Relaxed surfaces of BaV3O8 (P21/m)

Miller indices refer to the conventional cell with roughly a = 7.4 Å, b = 5.5 Å, c = 8.2 Å, beta = 107.1°. A slab's termination, or an adsorbate's site, needn't be the most stable one. Unless it was free, the lattice is the bulk crystal's, which may come from another functional.

A (001) slab with OH added as an adsorbate (4 Ba, 1 H, 33 O and 12 V atoms, net moment 0.2 μB), relaxed in r2SCAN with the first 26 atoms held:
50
Lattice="5.5294 0 0 0 14.8406 0 0 0 23.4137" pbc="T T F"
O 4.147 2.4 6.612
O 4.147 9.82 6.612
Ba 4.147 6.763 7.573
Ba 4.147 14.183 7.573
V 4.147 2.884 8.146
O 2.79 4.31 8.126
O 5.504 4.31 8.126
V 4.147 10.304 8.146
O 2.79 11.731 8.126
O 5.504 11.731 8.126
O 2.783 1.496 8.664
O 5.511 1.496 8.664
O 2.783 8.916 8.664
O 5.512 8.916 8.664
V 1.382 4.773 9.023
O 1.382 6.53 8.977
V 1.382 12.193 9.023
O 1.382 13.95 8.977
V 1.382 0.859 9.388
V 1.382 8.28 9.388
O 4.147 6.337 9.915
O 4.147 13.757 9.915
O 4.147 3.241 10.368
O 4.147 10.661 10.368
O 1.382 4.18 10.546
O 1.382 11.6 10.546
O 1.382 1.069 11.001
O 1.382 8.547 11.001
V 4.147 6.533 11.554
V 4.147 13.972 11.562
O 4.15 0.915 11.761
V 4.147 2.649 11.878
V 4.147 10.072 11.891
O 4.147 8.252 12.131
O 0.032 5.883 12.232
O 2.733 5.882 12.232
O 0.038 13.237 12.168
O 2.726 13.238 12.169
V 1.382 4.462 12.744
V 1.382 11.975 12.706
O 0.043 3.158 12.761
O 2.721 3.157 12.761
O 0.027 10.552 12.764
O 2.739 10.553 12.765
Ba 1.383 8.053 13.338
Ba 1.373 0.526 13.576
O 4.156 0.053 14.187
O 1.381 12.403 14.249
O 1.382 4.996 14.254
H 4.153 14.118 14.761

A (001) slab (4 Ba, 32 O and 12 V atoms), relaxed in r2SCAN with the first 26 atoms held:
48
Lattice="5.5294 0 0 0 14.8406 0 0 0 23.4137" pbc="T T F"
O 4.147 2.4 6.612
O 4.147 9.82 6.612
Ba 4.147 6.763 7.573
Ba 4.147 14.183 7.573
V 4.147 2.884 8.146
O 2.79 4.31 8.126
O 5.504 4.31 8.126
V 4.147 10.304 8.146
O 2.79 11.731 8.126
O 5.504 11.731 8.126
O 2.783 1.496 8.664
O 5.511 1.496 8.664
O 2.783 8.916 8.664
O 5.512 8.916 8.664
V 1.382 4.773 9.023
O 1.382 6.53 8.977
V 1.382 12.193 9.023
O 1.382 13.95 8.977
V 1.382 0.859 9.388
V 1.382 8.28 9.388
O 4.147 6.337 9.915
O 4.147 13.757 9.915
O 4.147 3.241 10.368
O 4.147 10.661 10.368
O 1.382 4.18 10.546
O 1.382 11.6 10.546
O 1.382 1.136 10.998
O 1.382 8.556 10.998
V 4.147 6.559 11.555
V 4.147 13.98 11.555
V 4.147 2.669 11.904
V 4.147 10.09 11.904
O 4.146 0.854 12.139
O 4.147 8.274 12.14
O 0.021 5.909 12.251
O 2.743 5.909 12.251
O 0.022 13.331 12.252
O 2.743 13.331 12.252
O 0.019 3.146 12.789
O 2.746 3.146 12.789
V 1.382 4.548 12.78
O 0.019 10.568 12.789
O 2.746 10.568 12.788
V 1.382 11.97 12.78
Ba 1.383 0.655 13.339
Ba 1.382 8.076 13.34
O 1.382 5.03 14.314
O 1.382 12.451 14.314

A (001) slab (4 Ba, 32 O and 12 V atoms), relaxed in HSE06+D4 with the first 26 atoms held:
48
Lattice="5.5294 0 0 0 14.8406 0 0 0 23.4137" pbc="T T F"
O 4.147 2.4 6.612
O 4.147 9.82 6.612
Ba 4.147 6.763 7.573
Ba 4.147 14.183 7.573
V 4.147 2.884 8.146
O 2.79 4.31 8.126
O 5.504 4.31 8.126
V 4.147 10.304 8.146
O 2.79 11.731 8.126
O 5.504 11.731 8.126
O 2.783 1.496 8.664
O 5.511 1.496 8.664
O 2.783 8.916 8.664
O 5.512 8.916 8.664
V 1.382 4.773 9.023
O 1.382 6.53 8.977
V 1.382 12.193 9.023
O 1.382 13.95 8.977
V 1.382 0.859 9.388
V 1.382 8.28 9.388
O 4.147 6.337 9.915
O 4.147 13.757 9.915
O 4.147 3.241 10.368
O 4.147 10.661 10.368
O 1.382 4.18 10.546
O 1.382 11.6 10.546
O 1.382 1.126 10.977
O 1.382 8.546 10.977
V 4.147 6.563 11.535
V 4.147 13.983 11.535
V 4.147 2.667 11.883
V 4.147 10.087 11.883
O 4.147 0.858 12.082
O 4.147 8.279 12.082
O 0.011 5.929 12.224
O 2.754 5.929 12.224
O 0.011 13.349 12.225
O 2.754 13.349 12.225
V 1.382 4.551 12.746
V 1.382 11.972 12.746
O 0.009 3.131 12.754
O 2.756 3.131 12.754
O 0.009 10.551 12.754
O 2.756 10.551 12.754
Ba 1.382 0.648 13.309
Ba 1.382 8.068 13.309
O 1.382 5.037 14.262
O 1.382 12.457 14.262
